Relaxed structures from a DFT study of one CH4 molecule in hydrogenated amorphous silicon nitride (SiN:H) with 20% H (modelled as Si44N62H26)

They can include metastable forms, forms that only their symmetry keeps from distorting, and reference structures, such as a clean host or a free molecule. Many lattices were held, and may come from another functional. Learned potentials proposed many of the starting structures, and made any amorphous part.

A cell of the film with one added CH4 (1 C, 30 H, 62 N and 44 Si atoms), relaxed in r2SCAN+rVV10:
137
Lattice="10.9457 0.0126 0.1342 0.0137 10.8447 -0.291 0.1327 -0.2902 11.6509" pbc="T T T"
Si 2.082 7.426 -0.018
Si 4.802 0.771 0.095
N 9.436 6.545 0.245
N 4.537 4.071 0.27
N 3.559 6.466 0.261
N 6.478 6.512 0.44
N 9.941 9.394 0.391
N 1.046 3.159 0.491
H 2.026 2.835 0.551
Si 6.173 3.373 0.551
H 10.768 9.917 0.722
Si 7.967 5.69 0.787
H 7.948 0.213 0.902
Si 0.158 1.773 1.06
Si 10.191 7.854 1.169
N 5.077 8.716 1.211
N 1.224 0.375 1.303
N 1.003 7.532 1.316
Si 3.837 5.26 1.457
H 1.775 4.277 1.662
N 4.707 0.603 1.809
Si 5.88 7.331 1.837
H 3.275 2.665 1.978
N 5.901 3.233 2.335
N 2.442 4.788 2.276
Si 4.489 9.929 2.311
H 9.171 2.235 2.445
H 7.536 8.788 2.38
N 7.786 5.327 2.483
H 9.531 7.71 2.467
N 10.168 2.116 2.64
Si 4.487 2.158 2.594
N 5.051 5.921 2.567
N 2.853 9.501 2.64
Si 1.575 10.656 2.594
Si 1.659 8.172 2.811
N 6.992 8.108 2.925
H 8.626 5.149 3.029
Si 6.256 4.771 3.148
N 0.473 9.403 3.081
H 0.215 5.028 3.588
Si 1.696 5.147 3.751
N 1.341 1.193 3.865
N 5.274 10.126 3.859
N 2.008 6.898 3.966
Si 10.56 1.485 4.209
N 4.05 1.852 4.239
H 9.547 7.503 4.272
Si 6.317 8.841 4.329
N 9.407 0.159 4.479
H 4.771 7.122 4.615
Si 10.458 9.629 4.56
Si 2.426 2.138 4.894
N 2.113 3.893 4.949
N 6.313 4.692 4.899
H 2.1 7.274 4.912
Si 5.228 0.825 4.979
N 6.787 1.558 4.986
N 9.768 8.153 5.024
N 5.589 7.481 5.12
H 8.94 4.261 5.413
N 7.411 9.546 5.428
Si 8 0.346 5.511
Si 6.829 3.198 5.696
H 1.551 4.031 5.797
N 0.423 10.065 5.813
N 10.748 2.044 5.856
N 8.487 3.471 5.853
Si 6.407 6.199 5.923
H 3.152 9.655 5.928
Si 8.504 8.356 6.157
N 2.208 1.332 6.491
N 7.981 6.748 6.51
H 0.322 9.369 6.547
N 4.804 0.8 6.615
Si 0.574 0.806 6.715
Si 9.421 2.441 6.824
H 9.996 5.181 6.885
H 5.428 8.884 6.869
Si 3.305 0.081 6.951
N 8.49 0.947 7.063
H 3.026 6.347 7.209
N 6.146 3.199 7.328
N 5.664 5.944 7.442
N 9.053 9.112 7.568
Si 8.983 5.865 7.723
Si 5.319 1.82 7.931
N 5.255 8.732 7.859
H 9.921 3.09 8.026
H 1.113 5.238 8.041
N 3.161 6.641 8.18
Si 9.077 -0.106 8.339
Si 6.324 4.651 8.334
N 10.667 0.578 8.396
Si 4.812 7.166 8.373
H 9.081 8.495 8.378
H 7.81 2.446 8.483
H 10.713 7.256 8.538
N 3.393 -0.13 8.657
N 6.137 0.59 8.816
N 8.007 4.894 8.776
Si 5.053 10.138 8.799
N 9.952 6.686 8.902
N 4.156 2.42 9.11
Si 2.046 5.71 9.089
H 1.472 9.538 9.246
H 7.321 8.513 9.309
N 8.022 2.384 9.472
Si 2.99 1.264 9.596
N 1.415 1.959 9.606
N 5.405 4.729 9.76
Si 0.277 0.718 9.855
N 8.466 -0.18 10.023
N 1.09 10.122 9.984
Si 7.212 1.021 10.068
Si 8.652 3.809 10.07
N 2.48 4.334 10.058
H 7.644 6.976 10.133
N 5.054 7.335 10.06
Si 4.103 3.738 10.198
C 7.776 8.046 10.172
H 8.836 8.244 10.194
N 10.418 4.199 10.266
N 1.171 6.576 10.341
Si 10.482 5.972 10.417
Si 1.048 3.396 10.469
N 5.294 9.932 10.509
Si 5.281 5.952 10.989
H 7.309 8.441 11.072
N 3.313 0.77 11.218
Si 4.632 8.537 11.206
N 2.918 8.713 11.322
Si 2.204 10.279 11.279
Si 9.198 10.46 11.325
N 6.265 1.544 11.436
N 10.289 0.991 11.48
N 7.823 3.895 11.626

A cell of the film (26 H, 62 N and 44 Si atoms), relaxed in r2SCAN+rVV10:
132
Lattice="10.9457 0.0126 0.1342 0.0137 10.8447 -0.291 0.1327 -0.2902 11.6509" pbc="T T T"
Si 2.051 7.419 -0.038
Si 4.755 0.762 0.086
N 3.548 6.456 0.198
N 4.472 4.021 0.257
N 9.414 6.485 0.312
N 9.888 9.305 0.326
N 6.498 6.562 0.384
H 1.941 2.801 0.528
N 0.959 3.123 0.471
Si 6.112 3.349 0.545
H 10.762 9.811 0.533
Si 7.931 5.665 0.789
H 7.888 0.111 0.909
Si 0.085 1.721 1.038
Si 10.162 7.814 1.189
N 5.045 8.712 1.2
N 1.173 0.337 1.282
N 0.983 7.524 1.307
Si 3.808 5.25 1.406
H 1.742 4.269 1.623
N 4.646 0.591 1.797
Si 5.868 7.332 1.802
H 3.197 2.649 1.989
N 2.404 4.796 2.227
N 5.835 3.214 2.33
Si 4.441 9.916 2.298
H 9.101 2.165 2.432
H 7.512 8.784 2.379
N 7.734 5.298 2.48
N 5.032 5.912 2.506
H 9.515 7.714 2.496
Si 4.419 2.144 2.587
N 10.101 2.064 2.623
N 2.808 9.483 2.626
Si 1.518 10.627 2.578
Si 1.626 8.15 2.808
N 6.964 8.097 2.911
H 8.576 5.072 3.006
Si 6.204 4.752 3.134
N 0.43 9.369 3.088
H 0.176 5.012 3.538
Si 1.656 5.124 3.711
N 1.282 1.162 3.85
N 5.226 10.109 3.845
N 1.976 6.869 3.954
Si 10.501 1.447 4.197
N 3.992 1.826 4.232
H 9.486 7.452 4.306
Si 6.267 8.82 4.309
N 9.349 0.123 4.468
H 4.719 7.1 4.582
Si 10.395 9.592 4.553
Si 2.364 2.105 4.88
N 2.053 3.862 4.91
N 6.252 4.672 4.887
H 2.055 7.231 4.905
Si 5.176 0.806 4.97
N 6.737 1.539 4.982
N 9.707 8.123 5.04
N 5.534 7.458 5.092
N 7.352 9.523 5.414
Si 7.944 0.32 5.505
H 8.876 4.291 5.476
Si 6.777 3.182 5.688
H 1.481 4.012 5.75
N 10.686 2.007 5.846
N 0.33 10.031 5.821
N 8.435 3.459 5.851
Si 6.339 6.177 5.911
H 3.09 9.629 5.929
Si 8.432 8.331 6.159
N 2.14 1.297 6.481
N 7.901 6.732 6.527
H 0.317 9.309 6.537
N 4.746 0.781 6.606
Si 0.504 0.771 6.715
Si 9.363 2.418 6.815
H 5.354 8.89 6.837
Si 3.25 0.06 6.945
H 9.939 5.234 7.014
N 8.439 0.918 7.056
H 2.946 6.436 7.247
N 6.083 3.18 7.316
N 5.585 5.921 7.423
N 8.924 9.057 7.613
Si 8.877 5.904 7.804
N 5.224 8.728 7.831
Si 5.256 1.807 7.923
H 9.877 3.06 8.015
H 1.029 5.306 8.029
N 3.116 6.669 8.23
Si 9.007 -0.147 8.34
Si 6.246 4.629 8.32
N 10.599 0.527 8.401
Si 4.784 7.167 8.364
H 8.563 8.557 8.426
H 7.779 2.393 8.504
N 3.35 -0.145 8.651
N 6.087 0.589 8.804
N 7.915 4.853 8.786
H 10.297 7.552 8.792
Si 5.018 10.127 8.784
N 4.09 2.415 9.099
Si 1.968 5.728 9.094
N 9.705 6.768 9.062
H 1.444 9.506 9.236
N 8.028 2.313 9.484
Si 2.934 1.25 9.586
N 1.347 1.929 9.598
N 5.333 4.724 9.749
N 8.368 10.542 9.735
Si 0.223 0.672 9.852
N 2.398 4.324 10.037
N 5.13 7.363 10.03
N 1.062 10.088 9.975
Si 7.16 0.974 10.073
Si 8.584 3.781 10.068
Si 4.029 3.737 10.19
N 10.347 4.2 10.242
N 1.095 6.577 10.348
Si 0.972 3.378 10.449
Si 10.4 5.972 10.453
N 5.275 9.932 10.496
Si 5.295 5.973 10.946
N 3.268 0.756 11.206
Si 4.633 8.531 11.189
N 2.909 8.694 11.291
Si 2.178 10.256 11.264
Si 9.125 10.373 11.31
N 6.223 1.523 11.434
N 10.211 0.917 11.464
N 7.758 3.875 11.624

A cell of the film with one added CH4 (1 C, 30 H, 62 N and 44 Si atoms), relaxed in r2SCAN+rVV10:
137
Lattice="11.3956 -0.1484 0.1518 -0.1483 11.091 -0.0746 0.1514 -0.0749 10.7624" pbc="T T T"
N 1.524 4.752 0.123
N 7.655 5.658 0.201
Si 8.642 2.437 0.356
N 1.589 10.501 0.354
N 5.615 3.976 0.451
Si 3.822 7.248 0.523
N 6.023 10.249 0.464
H 2.591 10.493 0.539
N 9.848 1.228 0.553
Si 11.039 2.422 0.737
N 9.78 3.674 0.888
Si 6.651 6.899 0.951
N 7.253 1.726 1.061
H 3.612 5.939 1.145
N 0.707 7.424 1.082
Si 7.544 9.737 1.115
Si 0.717 9.269 1.25
N 10.547 9.882 1.34
Si 8.813 5.008 1.437
N 3.285 3.076 1.471
H 3.506 8.323 1.493
Si 1.708 3.878 1.596
N 7.606 8.131 1.689
N 0.712 2.444 1.885
Si 5.989 4.438 2.148
N 9.624 6.286 2.249
N 5.791 6.143 2.269
Si -0.036 6.437 2.336
N 8.064 10.774 2.441
H 5.063 0.176 2.552
N 7.71 4.259 2.571
N 0.628 4.855 2.559
Si 7.212 1.167 2.716
N 5.406 1.099 2.825
Si 9.763 10.366 2.819
Si 4.096 2.272 2.86
N 1.277 9.275 2.865
Si 8.67 7.595 2.992
H 1.634 10.193 3.111
Si 0.949 1.594 3.307
N 5.019 3.684 3.423
N 2.707 1.436 3.538
H 5.118 8.199 3.58
N 9.768 8.808 3.575
N 11.214 0.162 3.727
Si 5.807 6.945 3.822
N 0.183 7.052 3.901
Si 0.018 8.714 3.921
H 3.69 9.808 3.952
N 7.899 2.033 4.094
Si 0.149 4.192 4.105
H 5.445 10.066 4.086
Si 8.198 3.803 4.177
N 7.498 7.195 4.209
H 2.938 0.962 4.413
N 0.431 2.584 4.602
C 4.502 10.101 4.621
N 9.84 4.369 4.782
Si 5.295 4.354 5.009
N 1.451 4.922 4.998
H 4.526 0.029 5.058
N 4.879 6.082 5.076
H 7.827 6.796 5.086
N 7.004 4.403 5.298
Si 1.026 6.518 5.264
Si 10.864 10.902 5.346
N 9.315 0.039 5.441
H 4.54 9.409 5.46
N 0.223 9.465 5.451
Si 8.035 1.212 5.637
N 2.346 7.54 5.579
H 6.95 10.185 5.646
H 1.834 4.462 5.822
H 8.814 10.413 6.003
N 6.958 -0.024 6.214
H 2.604 10.194 6.236
Si 0.572 2.425 6.298
H 5.002 2.457 6.339
N 4.633 3.414 6.323
Si 3.777 6.765 6.264
Si 1.724 9.029 6.287
Si 10.166 4.914 6.464
N 0.207 0.767 6.67
N 11.218 6.326 6.683
H 1.971 2.618 6.769
N 7.815 2.454 6.901
H 4.319 -0.004 6.982
Si 7.355 4.142 6.976
N 11.002 3.533 7.145
H 9.68 9.11 7.117
N 8.709 5.159 7.31
N 3.48 5.466 7.395
N 4.174 8.039 7.379
H 5.157 8.228 7.6
N 4.872 0.396 7.738
N 9.276 9.833 7.716
Si 6.294 10.874 7.753
Si 4.492 4.169 7.902
H 8.569 6.007 7.854
N 1.506 8.47 7.929
H 2.384 1.142 7.985
H 11.438 3.86 8.012
Si 0.123 7.376 7.991
Si 10.556 0.047 8.126
H 10.233 2.27 8.191
H 3.096 5.9 8.239
H 1.488 4.208 8.334
N 6.21 4.447 8.347
H 10.354 8.023 8.433
N 9.719 1.435 8.51
Si 8.137 1.953 8.512
N 6.551 9.296 8.525
N 2.496 0.479 8.746
Si 3.073 8.361 8.706
H 8.411 7.628 8.933
Si 8.25 9.099 8.895
N 7.109 0.754 9.09
Si 4.066 0.207 9.22
N 3.676 3.459 9.303
N 0.279 6.28 9.271
N 11.184 10.598 9.469
Si 1.949 3.586 9.558
N 3.992 9.597 9.586
N 8.123 3.147 9.719
H 10.816 5.638 9.669
Si 1.332 0.448 9.937
N 2.857 7.149 9.937
Si 6.947 4.359 9.991
Si 5.584 9.09 9.993
N 0.991 2.209 10.062
N 8.637 9.802 10.41
N 4.794 1.222 10.466
Si 1.413 6.38 10.52
Si 6.437 0.735 10.711
N 5.594 7.488 10.657
Si 4.416 2.907 10.788
Si 10.076 10.603 10.759

A cell of the film with one added CH4 (1 C, 30 H, 62 N and 44 Si atoms), relaxed in r2SCAN+rVV10:
137
Lattice="11.3956 -0.1484 0.1518 -0.1483 11.091 -0.0746 0.1514 -0.0749 10.7624" pbc="T T T"
N 1.524 4.763 0.12
N 7.643 5.655 0.193
Si 8.63 2.434 0.399
N 1.591 10.529 0.369
N 5.608 3.981 0.453
Si 3.82 7.226 0.488
N 5.987 10.261 0.496
N 9.853 1.245 0.595
H 2.588 10.547 0.578
Si 11.04 2.443 0.751
N 9.773 3.679 0.912
Si 6.641 6.914 0.911
N 7.228 1.722 1.098
H 3.614 5.895 1.055
N 0.727 7.433 1.079
Si 7.523 9.769 1.123
Si 0.726 9.281 1.253
N 10.548 9.879 1.342
Si 8.808 5.014 1.431
N 3.293 3.066 1.481
H 3.504 8.27 1.491
Si 1.719 3.876 1.594
N 7.621 8.141 1.616
N 0.724 2.44 1.89
Si 5.974 4.466 2.143
N 5.742 6.186 2.233
N 9.651 6.292 2.195
Si -0.018 6.432 2.319
N 8.054 10.763 2.469
N 7.697 4.288 2.576
N 0.638 4.85 2.553
H 5.052 0.095 2.746
Si 7.199 1.141 2.749
Si 9.758 10.36 2.821
N 5.403 1.036 2.937
Si 4.107 2.243 2.876
Si 8.693 7.596 2.903
N 1.282 9.272 2.868
H 1.677 10.167 3.135
Si 0.956 1.571 3.304
N 5.03 3.675 3.414
N 2.718 1.388 3.536
N 9.77 8.793 3.554
N 11.197 0.159 3.736
H 5.187 8.326 3.713
Si 5.808 6.981 3.791
N 0.18 7.039 3.89
Si 0.016 8.7 3.909
N 7.906 2.027 4.099
Si 0.163 4.173 4.095
N 7.528 7.131 4.068
Si 8.199 3.795 4.175
H 2.956 0.91 4.41
N 0.461 2.568 4.597
N 9.85 4.345 4.779
H 7.915 6.739 4.915
Si 5.297 4.36 4.998
N 1.468 4.907 4.981
N 4.867 6.091 5.023
Si 1.028 6.499 5.248
N 7.012 4.385 5.316
N 9.287 -0.004 5.447
N 0.214 9.446 5.442
Si 10.842 10.877 5.351
Si 8.015 1.18 5.633
N 2.343 7.525 5.559
H 6.857 10.175 5.599
H 1.842 4.45 5.811
H 8.773 10.359 5.986
H 2.661 10.165 6.088
N 6.886 -0.035 6.173
Si 3.789 6.787 6.243
Si 1.739 9.026 6.244
Si 0.607 2.388 6.287
H 4.971 2.462 6.312
N 4.622 3.426 6.311
H 6.922 6.4 6.265
H 6.518 8.112 6.362
Si 10.196 4.859 6.469
N 0.195 0.745 6.666
N 11.228 6.289 6.671
H 2.01 2.558 6.757
C 7.076 7.305 6.828
H 8.137 7.564 6.803
N 7.819 2.402 6.907
H 4.31 0.043 6.959
Si 7.376 4.082 6.987
N 11.059 3.496 7.133
H 9.651 9.133 7.172
N 4.133 8.102 7.343
N 8.77 5.022 7.377
N 3.542 5.505 7.405
H 5.095 8.334 7.587
N 4.852 0.43 7.731
Si 6.273 10.906 7.748
H 6.745 7.139 7.847
N 9.253 9.867 7.758
H 0.087 3.975 7.852
Si 4.505 4.168 7.897
H 8.64 5.86 7.934
N 1.484 8.498 7.895
H 2.371 1.169 7.99
Si 0.111 7.381 7.956
Si 10.556 0.06 8.144
H 10.251 2.289 8.206
H 1.505 4.236 8.329
N 6.224 4.401 8.349
H 3.183 5.948 8.256
H 10.304 7.992 8.35
N 9.741 1.456 8.541
Si 8.153 1.95 8.535
N 6.533 9.372 8.582
N 2.48 0.492 8.739
Si 3.043 8.39 8.689
Si 8.23 9.173 8.964
N 7.089 0.784 9.092
H 8.427 7.721 9.14
Si 4.05 0.225 9.214
N 3.676 3.468 9.301
N 0.259 6.318 9.268
N 11.183 10.61 9.489
Si 1.951 3.602 9.554
N 3.965 9.617 9.579
H 10.789 5.691 9.672
N 8.126 3.134 9.753
Si 1.33 0.467 9.947
N 2.846 7.161 9.904
Si 6.946 4.341 9.996
Si 5.554 9.121 10.009
N 0.987 2.228 10.066
N 8.608 9.927 10.442
N 4.782 1.229 10.468
Si 1.408 6.394 10.505
N 5.582 7.498 10.618
Si 6.423 0.74 10.723
Si 4.411 2.911 10.789
Si 10.083 10.636 10.784

A cell of the film with one added CH4 (1 C, 30 H, 62 N and 44 Si atoms), relaxed in r2SCAN+rVV10:
137
Lattice="11.3956 -0.1484 0.1518 -0.1483 11.091 -0.0746 0.1514 -0.0749 10.7624" pbc="T T T"
Si 4.266 2.888 0.123
N 1.538 4.672 0.225
N 7.674 5.544 0.277
Si 3.942 7.04 0.397
N 1.592 10.387 0.408
Si 8.626 2.325 0.452
N 6.029 10.148 0.522
N 9.835 1.119 0.625
N 5.632 3.866 0.551
H 2.595 10.37 0.588
H 3.938 5.625 0.7
Si 11.031 2.308 0.825
N 9.772 3.557 0.984
Si 6.695 6.816 1.002
N 0.652 7.325 1.129
N 7.228 1.618 1.157
Si 7.552 9.645 1.173
Si 0.709 9.166 1.305
N 10.548 9.792 1.401
Si 8.812 4.895 1.521
H 3.608 8.013 1.454
N 3.287 2.971 1.573
Si 1.693 3.773 1.695
N 7.634 8.045 1.754
N 0.719 2.32 1.963
Si 6.005 4.363 2.237
N 9.61 6.181 2.324
N 5.846 6.094 2.351
H 2.237 6.6 2.409
H 3.716 5.641 2.54
N 8.069 10.673 2.508
N 0.556 4.718 2.649
Si 11.329 6.176 2.566
N 7.711 4.159 2.661
H 5.042 0.01 2.814
Si 7.201 1.045 2.81
N 1.294 9.161 2.913
Si 9.767 10.273 2.88
N 5.402 0.95 3.003
Si 4.106 2.163 2.968
C 3.007 6.248 3.075
Si 8.687 7.505 3.061
H 1.691 10.06 3.165
Si 0.951 1.489 3.398
N 5.031 3.595 3.507
H 3.474 7.146 3.457
N 9.784 8.718 3.634
N 2.712 1.335 3.655
N 11.216 0.055 3.799
H 5.234 8.231 3.816
H 2.607 5.649 3.873
Si 5.86 6.892 3.934
N 0.16 6.956 3.978
Si 0.031 8.623 3.977
N 7.9 1.931 4.167
Si 0.082 4.081 4.2
Si 8.185 3.697 4.266
N 7.551 7.096 4.299
H 2.941 0.885 4.545
N 0.407 2.479 4.684
N 9.803 4.267 4.887
Si 5.302 4.271 5.099
N 1.302 4.824 5.171
N 4.933 6.011 5.192
H 7.894 6.699 5.17
N 7.003 4.295 5.389
Si 0.945 6.441 5.385
Si 10.853 10.8 5.416
N 9.299 -0.067 5.514
N 0.239 9.374 5.507
Si 8.016 1.103 5.702
N 2.309 7.41 5.692
H 6.883 10.085 5.652
H 1.744 4.363 5.961
H 8.791 10.293 6.054
N 6.895 -0.124 6.223
H 2.695 10.055 6.157
Si 3.781 6.678 6.349
Si 1.745 8.941 6.33
Si 0.548 2.331 6.383
H 4.979 2.369 6.41
N 4.622 3.331 6.405
Si 10.142 4.821 6.573
N 0.2 0.666 6.739
H 1.948 2.532 6.848
N 11.129 6.293 6.786
H 4.305 -0.051 7.025
N 7.802 2.336 6.98
Si 7.343 4.024 7.065
N 10.972 3.43 7.25
H 9.686 9.002 7.168
N 8.687 5.042 7.423
N 4.163 7.985 7.419
N 3.493 5.384 7.484
H 5.145 8.186 7.632
N 4.861 0.327 7.792
N 9.286 9.726 7.769
Si 6.279 10.79 7.788
H 8.522 5.905 7.934
Si 4.488 4.076 7.991
N 1.497 8.439 7.988
H 2.382 1.066 8.06
H 11.394 3.738 8.131
Si 0.111 7.331 8.088
Si 10.555 -0.058 8.191
H 10.22 2.16 8.28
H 3.091 5.821 8.32
H 1.484 4.113 8.43
N 6.204 4.331 8.439
N 6.555 9.219 8.549
N 9.709 1.319 8.585
Si 8.131 1.842 8.592
H 10.375 7.984 8.633
N 2.495 0.392 8.812
Si 3.065 8.303 8.752
Si 8.246 9.003 8.938
H 8.393 7.53 8.972
N 7.088 0.652 9.152
Si 4.069 0.127 9.284
N 0.3 6.177 9.318
N 3.675 3.37 9.399
N 11.186 10.505 9.535
N 4.008 9.513 9.643
Si 1.95 3.497 9.655
H 10.812 5.59 9.734
N 8.119 3.028 9.808
N 2.847 7.056 9.942
Si 1.332 0.353 10.008
Si 5.613 9.011 10.025
N 0.987 2.116 10.148
Si 6.951 4.247 10.077
N 4.79 1.131 10.543
N 8.638 9.698 10.459
Si 1.412 6.295 10.581
N 5.703 7.395 10.619
Si 6.429 0.634 10.783
Si 10.074 10.502 10.817

A cell of the film with one added CH4 (1 C, 30 H, 62 N and 44 Si atoms), relaxed in r2SCAN+rVV10:
137
Lattice="11.3956 -0.1484 0.1518 -0.1483 11.091 -0.0746 0.1514 -0.0749 10.7624" pbc="T T T"
N 1.482 4.843 0.079
N 7.643 5.763 0.198
N 1.547 10.6 0.33
Si 8.601 2.53 0.352
N 5.597 4.089 0.434
N 6.006 10.328 0.447
N 9.817 1.325 0.516
Si 3.796 7.313 0.5
H 2.518 10.681 0.629
Si 11.007 2.53 0.677
N 9.75 3.773 0.856
Si 6.631 6.991 0.951
N 0.683 7.511 1.05
N 7.214 1.812 1.064
H 3.598 5.994 1.105
Si 7.528 9.818 1.097
Si 0.686 9.352 1.213
N 10.515 9.962 1.312
N 3.272 3.206 1.423
Si 8.795 5.104 1.418
Si 1.687 3.976 1.549
H 3.47 8.37 1.483
N 7.591 8.219 1.683
N 0.659 2.564 1.837
Si 5.954 4.54 2.137
N 9.615 6.372 2.235
N 5.763 6.26 2.283
Si -0.044 6.523 2.313
N 8.048 10.854 2.419
N 7.686 4.348 2.539
N 0.647 4.956 2.54
H 5.064 0.179 2.584
Si 7.189 1.229 2.711
Si 4.077 2.3 2.765
N 1.257 9.363 2.823
Si 9.738 10.444 2.789
N 5.389 1.109 2.862
Si 8.667 7.682 2.979
N 2.674 1.29 3.143
H 1.622 10.278 3.053
Si 0.938 1.634 3.202
N 4.991 3.739 3.4
N 9.763 8.896 3.559
N 11.16 0.263 3.694
H 5.161 8.424 3.689
H 2.962 0.594 3.826
Si 5.808 7.097 3.824
N 0.176 7.143 3.874
Si 0.016 8.804 3.893
N 7.874 2.112 4.075
Si 8.204 3.878 4.133
Si 0.185 4.245 4.067
N 7.504 7.297 4.201
N 0.577 2.644 4.556
N 9.861 4.408 4.727
Si 5.324 4.48 4.962
N 1.457 4.999 4.979
N 4.887 6.201 5.044
H 7.824 6.856 5.061
H 3.092 2.378 5.231
N 7.034 4.517 5.241
Si 1.02 6.593 5.228
H 4.239 1 5.291
Si 10.981 -0.102 5.389
N 9.275 0.119 5.43
N 0.243 9.569 5.414
N 2.342 7.606 5.535
Si 7.988 1.29 5.621
H 6.862 10.273 5.577
H 2.507 0.764 5.678
C 3.344 1.455 5.73
H 1.817 4.561 5.827
H 8.765 10.484 5.973
H 2.736 10.148 6.141
N 6.885 0.052 6.173
Si 3.776 6.869 6.229
Si 1.743 9.092 6.241
Si 0.549 2.51 6.274
H 5.213 2.684 6.379
N 4.793 3.615 6.357
Si 10.147 4.997 6.408
N 0.166 0.857 6.637
N 11.21 6.402 6.642
H 3.558 1.683 6.757
N 7.754 2.545 6.886
H 1.829 2.788 6.945
Si 7.321 4.249 6.941
H 4.205 10.983 6.988
N 10.952 3.614 7.085
H 9.633 9.218 7.079
N 8.694 5.254 7.255
N 4.173 8.136 7.348
N 3.455 5.569 7.352
H 5.156 8.321 7.569
N 9.239 9.927 7.702
N 4.885 0.357 7.796
H 8.563 6.103 7.8
Si 6.317 10.911 7.755
H 11.414 3.935 7.943
Si 4.514 4.337 7.909
Si 0.111 7.472 7.939
N 1.51 8.549 7.886
H 2.38 1.2 7.982
Si 10.518 0.148 8.099
H 10.191 2.373 8.116
H 3.002 5.988 8.167
H 1.448 4.346 8.312
H 10.357 8.147 8.34
N 6.221 4.609 8.357
N 9.69 1.543 8.47
Si 8.105 2.049 8.497
N 6.559 9.338 8.527
N 2.491 0.542 8.745
Si 3.068 8.432 8.684
H 8.451 7.689 8.931
Si 8.254 9.155 8.893
N 7.114 0.822 9.081
N 0.238 6.4 9.24
Si 4.05 0.249 9.255
N 3.666 3.572 9.264
N 11.154 10.695 9.439
Si 1.927 3.687 9.511
H 10.778 5.744 9.622
N 3.968 9.642 9.613
N 8.082 3.234 9.712
Si 1.304 0.541 9.91
N 2.838 7.213 9.904
N 0.967 2.305 10.008
Si 6.94 4.475 9.986
Si 5.571 9.153 9.986
N 8.622 9.88 10.396
N 4.779 1.317 10.46
Si 1.381 6.471 10.482
Si 6.421 0.815 10.696
Si 4.402 3.018 10.75
N 5.575 7.558 10.652
Si 10.052 10.698 10.735

A cell of the film with one added CH4 (1 C, 30 H, 62 N and 44 Si atoms), relaxed in r2SCAN+rVV10:
137
Lattice="11.4759 -0.229 0.0506 -0.2291 11.1888 0.0693 0.0506 0.0698 11.2441" pbc="T T T"
N 0.899 3.97 0.115
Si 1.276 8.437 0.079
H 4.731 4.9 0.163
N 10.547 1.553 0.309
H 2.918 1.76 0.275
Si 6.824 8.446 0.336
N 8.284 9.403 0.338
C 5.412 4.127 0.534
N 1.114 6.79 0.515
N 5.556 9.634 0.542
H 0.181 9.271 0.616
H 8.774 3.939 0.721
H 6.413 4.532 0.717
N 2.819 8.962 0.704
N 9.774 4.125 0.834
N 2.579 1.908 1.223
H 6.1 6.591 1.445
Si 1.494 3.228 1.544
H 5.016 3.746 1.479
H 5.027 1.107 1.665
N 6.626 7.427 1.679
Si 10.393 1.195 1.951
Si 8.791 9.698 2.03
Si 1.243 6.268 2.142
N 4.648 0.345 2.237
Si 5.492 10.123 2.252
N 1.976 4.687 2.363
Si 9.884 4.865 2.391
Si 2.839 8.983 2.443
N 10.271 10.638 2.363
Si 2.933 0.757 2.474
H 9.073 1.589 2.501
N 0.204 2.39 2.506
N 8.278 5.551 2.71
N 11.075 6.12 2.72
N 9.068 8.181 2.765
N 1.817 10.416 2.788
H 4.858 6.301 2.914
Si 7.724 7.149 2.92
N 7.2 10.194 2.87
H 2.728 4.65 3.047
N 2.207 7.443 2.978
N 4.495 8.958 3.088
Si 0.148 10.419 3.448
Si 10.319 7.394 3.656
N 2.464 1.818 3.79
Si 5.143 7.453 3.801
Si 0.786 2.03 4.045
N 9.744 3.984 3.961
H 4.722 0.781 4.242
Si 8.538 5.15 4.342
N 6.784 7.339 4.417
N 11.184 8.714 4.357
H 7.308 1.685 4.52
N 0.373 0.445 4.641
Si 2.54 7.228 4.636
Si 7.429 10.605 4.596
N 6.841 0.849 4.866
N 9.497 6.52 4.897
N 9.222 -0.065 4.982
H 9.73 10.431 5.056
N 4.384 0.776 5.207
H 5.428 4.834 5.209
H 7.413 4.775 5.17
N 4.165 7.077 5.153
N 0.47 3.245 5.255
N 1.754 5.864 5.32
Si 3.059 1.729 5.381
N 2.073 8.717 5.357
Si 10.286 3.573 5.53
N 3.286 3.39 5.794
Si 1.777 4.217 5.831
Si 0.465 8.807 5.886
H 2.761 9.069 6.016
N 7.004 9.544 5.952
N 8.92 2.642 6.099
Si 7.1 7.831 6.117
Si 5.732 1.112 6.151
Si 4.826 4.011 6.273
Si 0.582 0.384 6.37
Si 9.214 0.976 6.351
Si 9.915 6.414 6.54
N 2.05 1.17 6.641
N 5.987 2.772 6.629
Si 4.335 6.794 6.833
N -0.031 7.403 6.78
N 10.327 4.737 6.886
Si 1.383 6.457 6.909
Si 7.625 3.289 7.113
H 7.509 4.753 7.139
N 8.448 7.157 7.064
N 0.344 9.983 7.082
N 10.719 0.891 7.179
N 5.792 7.555 7.34
N 5.504 -0.007 7.502
N 7.969 0.612 7.452
N 1.438 4.74 7.538
N 4.323 5.157 7.483
N 2.793 7.305 7.498
Si 6.809 10.378 7.479
H 2.27 1.473 7.586
H 8.224 7.162 8.059
Si 11.195 4.294 8.374
Si 2.987 4.793 8.551
H 4.367 1.965 8.693
N 7.964 2.905 8.764
Si 0.228 9.73 8.813
Si 10.792 1.062 8.885
N 7.183 9.451 8.896
Si 5.047 0.701 9.028
Si 5.973 8.143 8.967
Si 7.919 1.24 9.076
H 3.117 3.45 9.131
N 10.896 2.782 9.229
Si 2.818 7.64 9.159
N 0.605 0.205 9.308
N 10.133 8.956 9.389
H 7.661 3.577 9.46
H 10.084 7.943 9.536
N 9.306 0.355 9.623
N 11.243 5.42 9.582
N 4.331 8.392 9.587
N 1.446 8.672 9.586
N 2.62 5.967 9.753
H 2.777 11.101 9.82
Si 8.731 9.834 9.892
N 6.499 0.919 9.96
N 3.744 11.059 10.151
H 0.78 0.298 10.312
N 6.782 7.366 10.267
Si 1.082 5.626 10.579
H 6.417 6.473 10.592
H 6.541 0.242 10.728
Si 4.128 9.553 10.902
H 9.952 1.055 10.986
Si 10.863 3.232 10.97
H 5.523 3.381 11.051
